Relaxed structures from a DFT study of these cases:
- the reaction O-H* + Ru(EtCp)2 → O-Ru(EtCp)* + EtCpH (Ru(EtCp)2 = bis(ethylcyclopentadienyl)ruthenium) on methylated amorphous SiO2 (a model of SiOCH), with 2.8 Si-CH3 and 1.4 OH per nm²
- bis(ethylcyclopentadienyl)ruthenium adsorbed on methylated amorphous SiO2 (a model of SiOCH), with 2.8 Si-CH3 and 1.4 OH per nm²

They can include metastable forms and reference structures, such as a clean host or a free molecule. Learned potentials proposed many of the starting structures, and made any amorphous part.

A slab (C18H38O56RuSi29), relaxed in r2SCAN+rVV10 with the first 34 atoms held:
142
Lattice="12.0481 0 0 -0.1842 12.0409 0 0 0 32.5" pbc="T T F"
H 6.495 8.504 6
H 1.397 2.37 6.221
H 5.891 4.253 6.189
H 11.44 11.547 6.236
O 0.269 11.59 6.618
O 0.771 2.226 6.933
O 8.161 3.645 7.092
H 10.634 4.226 7.212
Si 6.606 3.958 7.436
Si 6.571 8.685 7.449
Si 0.771 0.764 7.654
O 7.192 10.182 7.744
H 2.94 4.14 7.884
Si 9.444 3.98 8.027
O 5.941 2.668 8.148
O 7.549 7.546 8.092
O 5.076 8.57 8.086
O 2.237 0.405 8.21
O 6.488 5.182 8.481
O 9.145 0.083 8.704
O 11.695 0.874 8.784
O 9.067 5.368 8.81
O 3.884 10.753 8.875
O 9.703 2.679 8.951
Si 7.654 6.183 8.968
Si 7.948 10.878 9
Si 3.326 0.06 9.346
Si 10.2 1.178 9.301
Si 4.285 9.267 9.312
O 8.806 9.659 9.647
O 2.968 8.441 9.835
O 6.863 11.426 10.101
O 5.329 9.28 10.562
O 2.308 11.819 10.685
Si 3.01 4.299 9.331
O 3.007 5.894 9.469
O 4.474 1.164 9.664
Si 5.366 2.518 9.67
O 4.378 3.745 9.99
O 1.796 3.601 10.153
O 7.303 6.468 10.514
Si 2.849 7.024 10.582
O 6.538 2.649 10.805
O 10.325 1.083 10.903
Si 9.2 9.485 11.215
O 1.412 6.79 11.3
O 10.68 10.024 11.487
O 11.728 3.251 11.555
O 4.137 7.032 11.583
Si 1.298 3.313 11.669
O 9.015 7.971 11.722
Si 7.091 11.473 11.714
Si 10.473 2.316 11.943
O 9.05 3.15 11.889
Si 4.97 8.401 11.917
O 7.926 0.858 12.036
Si 7.577 2.422 12.033
Si 7.67 7.095 11.951
Si 2.003 0.293 12.129
O 8.179 10.361 12.099
O 1.973 1.927 12.213
O 0.314 11.831 12.322
O 6.409 7.971 12.519
O 1.69 4.568 12.651
Si 1.162 6.115 12.761
Si 11.449 10.596 12.785
O 5.866 11.282 12.752
O 3.979 9.25 12.868
O 7.988 5.962 13.03
O 0.308 9.348 13.265
O 2.726 11.612 13.262
O 10.778 1.783 13.423
O 11.7 6.125 13.358
O 7.056 2.762 13.533
H 9.226 3.903 13.695
O 1.939 7.158 13.755
O 10.449 11.217 13.915
Si 3.351 10.277 13.953
Si 1.14 8.47 14.346
Si 5.955 11.267 14.418
Si 10.303 0.675 14.511
O 9.194 4.281 14.585
Si 8.502 5.762 14.565
O 8.731 0.949 14.733
H 8.253 10.357 14.709
H 7.002 9.122 14.766
O 6.191 0.752 14.944
Si 7.382 1.855 14.89
H 2.152 2.369 14.922
Si 11.29 6.485 14.933
O 9.699 6.814 14.944
O 2.271 9.49 14.886
O 4.516 10.732 14.948
C 7.251 10.141 15.068
H 4.124 3.846 15.254
H 3.568 1.449 15.392
O 0.051 7.861 15.374
H 6.25 5.396 15.457
C 7.108 6.009 15.735
H 6.796 7.055 15.705
C 2.841 2.18 15.756
H 11.412 4.173 15.791
O 10.996 0.913 15.935
C 3.555 3.478 16.11
H 0.863 5.081 16.064
C 11.82 5.144 16.072
H 11.884 0.62 16.176
H 7.25 10.185 16.16
H 2.854 4.262 16.402
H 2.078 11.414 16.447
C 7.384 2.734 16.497
H 8.277 3.338 16.636
H 6.499 3.354 16.637
H 7.387 5.776 16.763
C 2.067 1.567 16.881
H 4.234 3.32 16.95
C 1.836 0.158 17.053
H 11.514 5.366 17.097
H 7.376 1.954 17.263
H 5.15 9.159 17.412
H 5.431 11.616 17.354
H 3.591 9.925 17.716
C 1.321 2.241 17.902
H 1.269 3.309 18.043
C 4.596 9.781 18.117
C 0.777 12.014 18.176
C 5.289 11.121 18.319
H 5.481 2.012 18.511
H 0.41 11.068 18.546
C 0.641 1.265 18.695
H 6.293 10.954 18.733
Ru 2.783 0.933 18.852
H 4.515 9.23 19.056
C 4.741 0.026 19.218
C 4.868 1.452 19.2
H -0.01 1.469 19.53
C 4.067 1.998 20.248
C 3.669 11.739 20.293
H 3.961 3.044 20.49
H 3.36 10.745 20.577
C 3.438 0.91 20.926
H 2.768 0.989 21.768

A slab (C18H38O56RuSi29), relaxed in r2SCAN+rVV10 with the first 34 atoms held:
142
Lattice="12.0481 0 0 -0.1842 12.0409 0 0 0 32.5" pbc="T T F"
H 6.495 8.504 6
H 1.397 2.37 6.221
H 5.891 4.253 6.189
H 11.44 11.547 6.236
O 0.269 11.59 6.618
O 0.771 2.226 6.933
O 8.161 3.645 7.092
H 10.634 4.226 7.212
Si 6.606 3.958 7.436
Si 6.571 8.685 7.449
Si 0.771 0.764 7.654
O 7.192 10.182 7.744
H 2.94 4.14 7.884
Si 9.444 3.98 8.027
O 5.941 2.668 8.148
O 7.549 7.546 8.092
O 5.076 8.57 8.086
O 2.237 0.405 8.21
O 6.488 5.182 8.481
O 9.145 0.083 8.704
O 11.695 0.874 8.784
O 9.067 5.368 8.81
O 3.884 10.753 8.875
O 9.703 2.679 8.951
Si 7.654 6.183 8.968
Si 7.948 10.878 9
Si 3.326 0.06 9.346
Si 10.2 1.178 9.301
Si 4.285 9.267 9.312
O 8.806 9.659 9.647
O 2.968 8.441 9.835
O 6.863 11.426 10.101
O 5.329 9.28 10.562
O 2.308 11.819 10.685
Si 3.008 4.297 9.331
O 3.002 5.892 9.465
O 4.473 1.164 9.663
Si 5.364 2.518 9.669
O 4.377 3.746 9.989
O 1.796 3.597 10.153
O 7.309 6.465 10.517
Si 2.847 7.022 10.578
O 6.536 2.641 10.803
O 10.319 1.085 10.904
Si 9.199 9.488 11.216
O 1.407 6.793 11.292
O 10.672 10.041 11.497
O 11.724 3.248 11.551
O 4.138 7.025 11.576
Si 1.294 3.311 11.669
O 9.018 7.974 11.722
Si 7.09 11.473 11.712
Si 10.463 2.321 11.941
O 9.04 3.153 11.885
Si 4.97 8.394 11.912
Si 7.57 2.421 12.037
Si 7.677 7.092 11.953
Si 2.003 0.295 12.13
O 7.921 0.856 12.051
O 8.173 10.359 12.1
O 1.973 1.929 12.218
O 0.312 11.839 12.333
O 6.408 7.963 12.518
O 1.679 4.572 12.646
O 5.857 11.272 12.737
Si 1.151 6.118 12.752
Si 11.435 10.613 12.799
O 3.971 9.242 12.853
O 8.005 5.964 13.036
O 0.288 9.36 13.28
O 2.729 11.613 13.262
O 10.76 1.801 13.428
O 11.689 6.137 13.351
O 7.042 2.769 13.531
H 9.216 3.887 13.749
O 1.929 7.159 13.745
Si 3.353 10.27 13.942
O 10.436 11.242 13.928
Si 1.136 8.472 14.339
Si 5.959 11.257 14.4
Si 10.292 0.703 14.528
O 9.161 4.276 14.632
Si 8.496 5.769 14.579
H 7.045 9.125 14.717
H 8.27 10.388 14.739
O 8.727 0.999 14.773
O 6.187 0.738 14.927
Si 7.35 1.869 14.897
Si 11.296 6.485 14.933
O 2.275 9.483 14.873
O 4.527 10.709 14.933
O 9.705 6.805 14.964
C 7.26 10.14 15.056
H 2.828 2.213 15.291
H 6.223 5.456 15.428
O 0.054 7.864 15.377
C 7.088 6.05 15.725
H 6.8 7.103 15.691
H 11.461 4.169 15.765
H 2.006 11.991 15.8
O 11.021 0.947 15.936
H 0.909 5.095 16.012
C 11.865 5.141 16.049
H 3.692 3.507 16.111
H 7.221 10.151 16.149
H 11.826 0.483 16.204
C 3.291 2.499 16.239
H 4.123 1.814 16.419
C 7.24 2.759 16.497
H 6.341 3.373 16.557
H 8.113 3.371 16.701
H 4.359 8.988 16.68
H 7.341 5.809 16.759
C 1.551 12.011 16.777
H 0.654 9.957 16.99
H 1.439 3.112 17.148
H 11.583 5.347 17.084
H 3.186 6.869 17.158
H 7.164 1.99 17.271
H 5.224 11.428 17.344
C 2.287 2.459 17.384
C 0.847 10.93 17.412
H 2.137 8.224 17.606
C 1.75 1.093 17.674
C 4.25 8.67 17.719
C 3.071 7.713 17.843
H 5.175 8.137 17.977
H 2.738 2.861 18.296
C 4.739 11.169 18.272
C 4.16 9.893 18.577
Ru 2.604 11.445 18.587
C 0.426 11.385 18.699
C 1.053 0.693 18.858
H 2.984 7.308 18.854
C 4.72 0.003 19.382
H 5.041 1.031 19.449
H -0.133 10.811 19.421
H 0.888 1.316 19.724
C 3.59 9.997 19.887
H 3.071 9.211 20.414
C 3.819 11.318 20.382
H 3.506 11.699 21.342

A slab (C18H38O56RuSi29), relaxed in r2SCAN+rVV10 with the first 34 atoms held:
142
Lattice="12.0481 0 0 -0.1842 12.0409 0 0 0 32.5" pbc="T T F"
H 6.495 8.504 6
H 1.397 2.37 6.221
H 5.891 4.253 6.189
H 11.44 11.547 6.236
O 0.269 11.59 6.618
O 0.771 2.226 6.933
O 8.161 3.645 7.092
H 10.634 4.226 7.212
Si 6.606 3.958 7.436
Si 6.571 8.685 7.449
Si 0.771 0.764 7.654
O 7.192 10.182 7.744
H 2.94 4.14 7.884
Si 9.444 3.98 8.027
O 5.941 2.668 8.148
O 7.549 7.546 8.092
O 5.076 8.57 8.086
O 2.237 0.405 8.21
O 6.488 5.182 8.481
O 9.145 0.083 8.704
O 11.695 0.874 8.784
O 9.067 5.368 8.81
O 3.884 10.753 8.875
O 9.703 2.679 8.951
Si 7.654 6.183 8.968
Si 7.948 10.878 9
Si 3.326 0.06 9.346
Si 10.2 1.178 9.301
Si 4.285 9.267 9.312
O 8.806 9.659 9.647
O 2.968 8.441 9.835
O 6.863 11.426 10.101
O 5.329 9.28 10.562
O 2.308 11.819 10.685
Si 3.008 4.297 9.332
O 2.998 5.892 9.469
O 4.473 1.165 9.664
Si 5.364 2.519 9.668
O 4.378 3.748 9.988
O 1.799 3.595 10.158
O 7.306 6.47 10.514
Si 2.849 7.023 10.582
O 6.539 2.648 10.801
O 10.324 1.083 10.903
Si 9.207 9.487 11.213
O 1.413 6.795 11.305
O 10.686 10.029 11.484
O 11.732 3.246 11.56
O 4.143 7.026 11.576
Si 1.302 3.31 11.676
O 9.02 7.974 11.721
Si 7.093 11.471 11.713
Si 10.471 2.317 11.941
O 9.048 3.151 11.884
Si 4.972 8.396 11.915
O 7.92 0.858 12.043
Si 7.575 2.423 12.03
Si 7.676 7.096 11.95
Si 2.012 0.292 12.135
O 8.187 10.365 12.096
O 1.979 1.927 12.224
O 0.322 11.831 12.336
O 6.412 7.97 12.519
O 1.69 4.571 12.653
O 5.868 11.263 12.746
Si 1.162 6.118 12.765
Si 11.447 10.6 12.789
O 3.972 9.236 12.864
O 8.001 5.961 13.026
O 0.295 9.348 13.277
O 2.745 11.609 13.259
O 10.765 1.788 13.425
O 11.7 6.126 13.364
O 7.051 2.769 13.527
H 9.23 3.892 13.71
O 1.937 7.161 13.76
O 10.435 11.225 13.908
Si 3.354 10.267 13.952
Si 1.137 8.473 14.353
Si 5.961 11.257 14.411
Si 10.288 0.68 14.511
O 9.194 4.278 14.596
Si 8.506 5.761 14.563
O 8.719 0.962 14.748
H 8.265 10.349 14.651
H 7.013 9.127 14.84
O 6.175 0.748 14.922
Si 7.36 1.858 14.884
Si 11.292 6.484 14.941
O 2.266 9.497 14.89
O 4.532 10.701 14.943
O 9.701 6.811 14.952
C 7.28 10.161 15.069
H 2.555 3.55 15.285
H 6.264 5.347 15.426
O 0.052 7.86 15.384
H 6.743 7.03 15.65
H 4.057 2.749 15.681
C 7.093 5.997 15.711
H 11.429 4.169 15.789
H 3.219 0.282 15.947
O 10.984 0.907 15.937
H 11.896 0.678 16.149
C 3.17 3.208 16.129
H 0.866 5.091 16.09
C 11.823 5.142 16.08
H 7.333 10.269 16.155
H 4.055 5.174 16.381
C 7.306 2.738 16.49
C 2.515 0.74 16.624
H 6.37 3.281 16.631
H 8.146 3.411 16.634
H 7.354 5.795 16.75
C 2.414 2.148 16.868
C 3.57 4.405 16.984
H 11.497 5.357 17.101
H 7.357 1.957 17.254
C 1.57 0.06 17.462
H 2.702 4.864 17.463
H 5.452 9.349 17.485
H 1.232 11.033 17.513
H 5.744 11.813 17.503
H 3.875 10.122 17.645
H 4.252 4.097 17.779
C 1.401 2.335 17.866
C 4.834 9.963 18.141
C 0.884 1.055 18.237
H 1.078 3.282 18.271
C 5.511 11.295 18.439
Ru 2.993 1.111 18.711
H 5.699 2.194 18.787
H 6.471 11.114 18.94
H 0.098 0.87 18.953
H 4.659 9.395 19.057
C 4.873 0.174 19.29
C 5.007 1.6 19.364
C 3.665 11.843 20.222
C 4.073 2.099 20.323
H 3.308 10.841 20.4
H 3.928 3.134 20.592
C 3.355 0.984 20.854
H 2.57 1.027 21.593

A slab (C18H38O56RuSi29), relaxed in r2SCAN+rVV10 with the first 34 atoms held:
142
Lattice="12.0481 0 0 -0.1842 12.0409 0 0 0 32.5" pbc="T T F"
H 6.495 8.504 6
H 1.397 2.37 6.221
H 5.891 4.253 6.189
H 11.44 11.547 6.236
O 0.269 11.59 6.618
O 0.771 2.226 6.933
O 8.161 3.645 7.092
H 10.634 4.226 7.212
Si 6.606 3.958 7.436
Si 6.571 8.685 7.449
Si 0.771 0.764 7.654
O 7.192 10.182 7.744
H 2.94 4.14 7.884
Si 9.444 3.98 8.027
O 5.941 2.668 8.148
O 7.549 7.546 8.092
O 5.076 8.57 8.086
O 2.237 0.405 8.21
O 6.488 5.182 8.481
O 9.145 0.083 8.704
O 11.695 0.874 8.784
O 9.067 5.368 8.81
O 3.884 10.753 8.875
O 9.703 2.679 8.951
Si 7.654 6.183 8.968
Si 7.948 10.878 9
Si 3.326 0.06 9.346
Si 10.2 1.178 9.301
Si 4.285 9.267 9.312
O 8.806 9.659 9.647
O 2.968 8.441 9.835
O 6.863 11.426 10.101
O 5.329 9.28 10.562
O 2.308 11.819 10.685
Si 3.007 4.297 9.33
O 2.997 5.892 9.471
O 4.473 1.164 9.663
Si 5.364 2.518 9.669
O 4.377 3.746 9.989
O 1.793 3.593 10.144
O 7.307 6.465 10.516
Si 2.844 7.024 10.582
O 6.535 2.64 10.806
O 10.323 1.087 10.904
Si 9.198 9.486 11.216
O 1.405 6.801 11.301
O 11.723 3.258 11.549
O 10.673 10.036 11.497
O 4.136 7.027 11.578
Si 1.294 3.314 11.663
O 9.017 7.972 11.721
Si 7.089 11.473 11.714
Si 10.466 2.325 11.937
O 9.041 3.155 11.882
Si 4.97 8.395 11.913
O 7.927 0.855 12.05
Si 7.573 2.42 12.036
Si 7.676 7.091 11.952
Si 2.002 0.294 12.129
O 8.171 10.357 12.099
O 1.965 1.927 12.205
O 0.315 11.829 12.335
O 6.408 7.963 12.518
O 1.69 4.574 12.634
O 5.86 11.28 12.746
Si 1.161 6.119 12.76
Si 11.437 10.605 12.8
O 3.976 9.244 12.86
O 8.004 5.964 13.035
O 0.281 9.349 13.288
O 2.736 11.615 13.258
O 10.766 1.802 13.421
O 11.705 6.116 13.375
O 7.051 2.763 13.534
H 9.223 3.893 13.739
O 1.936 7.165 13.751
Si 3.353 10.274 13.944
O 10.436 11.239 13.925
Si 1.137 8.472 14.351
Si 5.959 11.262 14.411
Si 10.307 0.702 14.521
O 9.171 4.279 14.624
Si 8.503 5.772 14.575
H 3.167 1.992 14.656
H 7.041 9.128 14.727
H 8.269 10.387 14.712
O 8.743 0.996 14.783
O 6.196 0.743 14.942
Si 7.366 1.869 14.901
H 3.728 3.646 14.893
O 2.269 9.496 14.88
O 4.525 10.715 14.94
Si 11.301 6.478 14.952
O 9.711 6.81 14.957
C 7.267 10.145 15.054
H 2.032 3.236 15.178
C 3.057 2.877 15.285
H 6.228 5.47 15.431
O 0.064 7.854 15.392
C 7.1 6.054 15.727
H 6.822 7.11 15.696
H 11.481 4.157 15.773
O 11.051 0.948 15.921
C 11.82 5.139 16.101
H 7.252 10.167 16.147
H 11.887 0.548 16.183
H 0.862 5.128 16.184
H 2.787 11.713 16.253
C 7.276 2.77 16.496
H 6.4 3.415 16.556
C 3.382 2.537 16.739
H 8.169 3.356 16.693
H 4.388 2.113 16.786
H 7.354 5.81 16.759
C 2.313 0.174 16.943
H 11.42 5.321 17.102
H 5.199 8.817 17.145
C 2.414 1.553 17.318
H 7.18 2.008 17.275
H 3.385 3.44 17.357
H 3.619 9.531 17.466
H 0.739 10.585 17.625
H 5.496 11.217 17.653
C 1.056 11.616 17.684
C 4.582 9.282 17.915
C 1.388 1.805 18.286
C 0.672 0.591 18.522
C 5.255 10.53 18.47
H 4.415 8.541 18.699
H 1.194 2.757 18.756
H 6.212 10.253 18.933
Ru 2.76 0.292 19.058
H 11.88 0.466 19.187
H 5.468 1.298 19.374
C 4.43 11.271 19.477
C 4.763 0.613 19.823
H 3.025 9.726 20.292
C 3.388 10.742 20.307
C 3.821 0.931 20.85
C 2.899 11.787 21.148
H 3.691 1.895 21.317
H 2.112 11.696 21.881

A slab (C18H38O56RuSi29), relaxed in r2SCAN+rVV10 with the first 34 atoms held:
142
Lattice="12.0481 0 0 -0.1842 12.0409 0 0 0 32.5" pbc="T T F"
H 6.495 8.504 6
H 1.397 2.37 6.221
H 5.891 4.253 6.189
H 11.44 11.547 6.236
O 0.269 11.59 6.618
O 0.771 2.226 6.933
O 8.161 3.645 7.092
H 10.634 4.226 7.212
Si 6.606 3.958 7.436
Si 6.571 8.685 7.449
Si 0.771 0.764 7.654
O 7.192 10.182 7.744
H 2.94 4.14 7.884
Si 9.444 3.98 8.027
O 5.941 2.668 8.148
O 7.549 7.546 8.092
O 5.076 8.57 8.086
O 2.237 0.405 8.21
O 6.488 5.182 8.481
O 9.145 0.083 8.704
O 11.695 0.874 8.784
O 9.067 5.368 8.81
O 3.884 10.753 8.875
O 9.703 2.679 8.951
Si 7.654 6.183 8.968
Si 7.948 10.878 9
Si 3.326 0.06 9.346
Si 10.2 1.178 9.301
Si 4.285 9.267 9.312
O 8.806 9.659 9.647
O 2.968 8.441 9.835
O 6.863 11.426 10.101
O 5.329 9.28 10.562
O 2.308 11.819 10.685
Si 3.016 4.298 9.33
O 3.014 5.893 9.468
O 4.472 1.164 9.661
Si 5.367 2.514 9.671
O 4.385 3.746 9.989
O 1.803 3.597 10.147
O 7.307 6.462 10.517
Si 2.85 7.023 10.579
O 6.53 2.623 10.817
O 10.326 1.089 10.902
Si 9.202 9.479 11.212
O 1.406 6.793 11.286
O 11.724 3.269 11.531
O 10.682 10.023 11.478
O 4.134 7.033 11.584
Si 1.296 3.316 11.662
O 9.019 7.966 11.72
Si 7.094 11.467 11.715
Si 10.462 2.344 11.916
O 9.034 3.163 11.854
Si 4.968 8.402 11.918
Si 7.58 2.411 12.038
Si 7.674 7.091 11.953
Si 2.002 0.295 12.131
O 7.939 0.846 12.061
O 8.176 10.35 12.095
O 1.959 1.928 12.211
O 0.313 11.828 12.331
O 6.408 7.965 12.517
O 1.687 4.574 12.639
Si 1.159 6.12 12.748
O 5.865 11.27 12.747
Si 11.431 10.603 12.784
O 3.977 9.252 12.867
O 8 5.968 13.042
O 0.263 9.352 13.301
O 2.731 11.618 13.263
O 10.748 1.833 13.405
O 11.698 6.123 13.351
O 7.093 2.751 13.548
O 1.931 7.171 13.736
H 9.212 3.889 13.752
O 10.395 11.238 13.877
Si 3.354 10.283 13.955
Si 1.135 8.474 14.349
Si 5.965 11.245 14.414
Si 10.345 0.708 14.491
O 9.171 4.285 14.632
Si 8.502 5.777 14.582
H 7.053 9.106 14.71
H 8.269 10.376 14.7
O 6.238 0.724 14.938
O 8.794 0.994 14.85
Si 7.399 1.853 14.917
Si 11.304 6.466 14.932
O 2.266 9.495 14.879
O 9.717 6.81 14.959
C 7.271 10.121 15.046
O 4.527 10.719 14.951
O 0.07 7.835 15.387
H 6.233 5.48 15.453
O 11.316 0.956 15.747
H 11.446 4.141 15.729
C 7.11 6.059 15.745
H 6.837 7.116 15.729
C 11.839 5.106 16.049
H 0.882 5.053 16.065
H 10.375 9.93 16.114
H 7.263 10.133 16.139
H 1.712 0.107 16.376
H 11.477 0.28 16.433
C 7.264 2.76 16.506
H 6.363 3.371 16.545
H 8.13 3.382 16.712
H 7.374 5.802 16.771
H 11.505 5.289 17.074
C 10.327 10.018 17.189
H 7.179 2.003 17.29
H 2.357 9.812 17.419
C 1.506 11.878 17.422
H 0.266 2.284 17.47
H 9.313 11.996 17.533
H 2.696 2.867 17.604
H 11.271 8.11 17.863
C 9.771 11.104 17.94
C 1.961 10.645 17.978
C 10.783 9.038 18.119
C 0.819 2.116 18.396
C 2.031 3.051 18.45
H 1.719 4.097 18.415
C 1.237 0.683 18.491
Ru -0.158 10.883 18.455
H 0.138 2.344 19.222
C 9.88 10.802 19.334
H 2.605 2.896 19.365
C 10.508 9.518 19.436
C 1.794 10.716 19.394
C 1.239 11.995 19.707
H 2.035 9.937 20.101
H 9.631 0.655 20.173
H 10.752 9.007 20.355
C 9.337 11.642 20.447
H 8.258 11.46 20.523
H 1.188 0.324 20.694
H 11.064 11.528 21.746
C 9.984 11.384 21.801
H 9.801 10.362 22.139
H 9.767 0.017 22.558

A slab (C18H38O56RuSi29), relaxed in r2SCAN+rVV10 with the first 34 atoms held:
142
Lattice="12.0481 0 0 -0.1842 12.0409 0 0 0 32.5" pbc="T T F"
H 6.495 8.504 6
H 1.397 2.37 6.221
H 5.891 4.253 6.189
H 11.44 11.547 6.236
O 0.269 11.59 6.618
O 0.771 2.226 6.933
O 8.161 3.645 7.092
H 10.634 4.226 7.212
Si 6.606 3.958 7.436
Si 6.571 8.685 7.449
Si 0.771 0.764 7.654
O 7.192 10.182 7.744
H 2.94 4.14 7.884
Si 9.444 3.98 8.027
O 5.941 2.668 8.148
O 7.549 7.546 8.092
O 5.076 8.57 8.086
O 2.237 0.405 8.21
O 6.488 5.182 8.481
O 9.145 0.083 8.704
O 11.695 0.874 8.784
O 9.067 5.368 8.81
O 3.884 10.753 8.875
O 9.703 2.679 8.951
Si 7.654 6.183 8.968
Si 7.948 10.878 9
Si 3.326 0.06 9.346
Si 10.2 1.178 9.301
Si 4.285 9.267 9.312
O 8.806 9.659 9.647
O 2.968 8.441 9.835
O 6.863 11.426 10.101
O 5.329 9.28 10.562
O 2.308 11.819 10.685
Si 3.02 4.302 9.333
O 2.997 5.896 9.487
O 4.472 1.167 9.664
Si 5.372 2.515 9.676
O 4.392 3.752 9.988
O 1.811 3.599 10.156
O 7.283 6.474 10.505
Si 2.842 7.03 10.597
O 6.537 2.623 10.828
O 10.332 1.087 10.903
Si 9.207 9.468 11.207
O 1.411 6.803 11.333
O 10.698 9.992 11.448
O 11.73 3.271 11.535
O 4.132 7.04 11.594
Si 1.301 3.322 11.668
O 9.011 7.954 11.714
Si 7.104 11.462 11.715
Si 10.481 2.331 11.928
O 9.054 3.151 11.874
Si 7.656 7.094 11.94
Si 4.965 8.41 11.921
Si 7.593 2.406 12.049
Si 2.003 0.296 12.129
O 7.947 0.84 12.064
O 8.188 10.345 12.09
O 1.96 1.93 12.214
O 0.313 11.829 12.315
O 6.406 7.979 12.519
O 1.682 4.573 12.661
Si 11.446 10.585 12.749
Si 1.161 6.122 12.795
O 5.878 11.263 12.75
O 3.974 9.259 12.871
O 7.949 5.938 13.003
O 0.318 9.352 13.242
O 2.735 11.626 13.262
O 10.803 1.814 13.414
O 11.707 6.114 13.417
O 7.127 2.74 13.568
H 9.26 3.931 13.756
O 1.933 7.167 13.792
O 10.381 11.203 13.817
Si 3.357 10.294 13.959
Si 1.138 8.499 14.35
Si 5.986 11.229 14.416
Si 10.391 0.655 14.476
Si 8.482 5.814 14.536
O 9.227 4.359 14.622
H 7.069 9.078 14.685
H 8.283 10.347 14.732
H 1.421 2.414 14.811
O 9.639 6.934 14.841
O 8.858 0.994 14.859
Si 7.452 1.832 14.926
Si 11.222 6.567 14.946
O 2.267 9.519 14.89
O 4.535 10.732 14.949
O 6.297 0.699 14.957
C 7.275 10.086 15.045
H 6.26 5.376 15.445
O 0.023 7.92 15.37
C 2.132 2.508 15.619
O 11.378 0.637 15.743
C 7.088 6.034 15.712
H 6.728 7.064 15.669
H 11.686 4.297 15.822
H 2.213 4.716 15.95
H 2.772 0.394 15.995
H 11.848 1.397 16.12
H 7.237 10.078 16.138
C 2.862 1.442 16.229
C 2.561 3.731 16.215
C 11.548 5.295 16.238
C 7.338 2.747 16.508
H 6.388 3.275 16.582
H 8.156 3.446 16.657
H 7.381 5.828 16.743
H 0.382 5.545 16.827
H 10.698 5.241 16.923
C 3.735 2.014 17.202
C 3.548 3.437 17.208
H 7.361 2.001 17.307
H 3.223 6.238 17.478
H 5.201 4.731 17.555
H 10.773 2.573 17.741
H 4.422 1.468 17.834
Ru 1.688 2.446 17.771
C 4.277 4.429 18.062
H 11.925 0.207 18.296
C 11.627 2.42 18.385
C 3.47 5.681 18.384
H 2.664 11.453 18.459
C 0.179 1.161 18.701
H 2.535 5.42 18.883
H 4.588 3.932 18.986
H 4.037 6.35 19.034
C 0.271 3.433 19.115
H 0.048 4.488 19.103
H 1.266 10.643 19.159
C 2.193 11.166 19.4
C 1.248 1.386 19.625
C 1.295 2.796 19.877
H 2.847 10.46 19.913
C 2.115 0.35 20.269
H 1.996 3.288 20.537
H 3.063 0.817 20.551
H 1.641 0.034 21.207

A slab (C4H20O56Si29), relaxed in r2SCAN+rVV10 with the first 34 atoms held:
109
Lattice="12.0481 0 0 -0.1842 12.0409 0 0 0 32.5" pbc="T T F"
H 6.495 8.504 6
H 1.397 2.37 6.221
H 5.891 4.253 6.189
H 11.44 11.547 6.236
O 0.269 11.591 6.618
O 0.771 2.226 6.933
O 8.161 3.645 7.092
H 10.633 4.226 7.212
Si 6.606 3.958 7.436
Si 6.571 8.685 7.449
Si 0.771 0.764 7.654
O 7.192 10.182 7.744
H 2.94 4.14 7.884
Si 9.444 3.98 8.027
O 5.941 2.668 8.148
O 7.549 7.546 8.092
O 5.076 8.57 8.086
O 2.237 0.405 8.21
O 6.488 5.182 8.481
O 9.145 0.083 8.704
O 11.695 0.874 8.784
O 9.067 5.368 8.81
O 3.884 10.753 8.875
O 9.703 2.679 8.951
Si 7.654 6.183 8.968
Si 7.948 10.878 9.001
Si 3.326 0.06 9.347
Si 10.2 1.178 9.301
Si 4.285 9.267 9.312
O 8.806 9.659 9.647
O 2.968 8.441 9.835
O 6.863 11.426 10.101
O 5.329 9.28 10.562
O 2.308 11.819 10.685
Si 3.015 4.298 9.331
O 3.013 5.893 9.467
O 4.473 1.163 9.661
Si 5.366 2.514 9.668
O 4.383 3.744 9.99
O 1.801 3.6 10.151
O 7.307 6.463 10.516
Si 2.851 7.023 10.58
O 6.537 2.624 10.806
O 10.321 1.086 10.904
Si 9.205 9.481 11.212
O 1.408 6.792 11.287
O 11.726 3.258 11.543
O 10.684 10.026 11.477
O 4.137 7.032 11.581
Si 1.298 3.314 11.667
O 9.019 7.968 11.719
Si 7.093 11.465 11.714
Si 10.465 2.333 11.927
O 9.038 3.155 11.87
Si 4.968 8.402 11.919
Si 7.576 2.412 12.035
Si 7.675 7.092 11.952
Si 2.006 0.293 12.134
O 7.929 0.846 12.071
O 8.181 10.353 12.095
O 1.967 1.928 12.213
O 0.315 11.832 12.334
O 6.409 7.965 12.517
O 1.682 4.575 12.644
O 5.862 11.256 12.74
Si 1.156 6.123 12.75
Si 11.434 10.605 12.784
O 3.974 9.247 12.868
O 8.004 5.962 13.034
O 11.693 6.128 13.349
O 0.269 9.353 13.293
O 2.739 11.615 13.259
O 10.754 1.818 13.418
O 7.068 2.765 13.535
O 1.926 7.169 13.743
H 9.202 3.885 13.754
O 10.392 11.239 13.873
Si 3.353 10.279 13.959
Si 1.133 8.479 14.352
Si 5.963 11.242 14.405
Si 10.313 0.689 14.494
O 9.154 4.275 14.637
Si 8.495 5.773 14.577
H 7.061 9.114 14.715
H 8.279 10.38 14.719
O 6.225 0.726 14.916
O 8.778 1.038 14.856
Si 7.366 1.872 14.905
Si 11.3 6.481 14.929
O 2.264 9.496 14.882
O 4.532 10.709 14.949
O 9.709 6.802 14.959
C 7.274 10.13 15.049
H 6.21 5.511 15.416
O 0.061 7.845 15.386
H 11.454 4.155 15.679
C 7.094 6.069 15.726
H 6.842 7.131 15.715
O 11.251 0.755 15.813
C 11.836 5.11 16.037
H 0.879 5.066 16.069
H 7.246 10.146 16.141
H 11.156 1.511 16.394
C 7.195 2.782 16.488
H 6.293 3.395 16.498
H 8.051 3.41 16.715
H 7.336 5.8 16.755
H 11.481 5.273 17.056
H 7.088 2.031 17.274
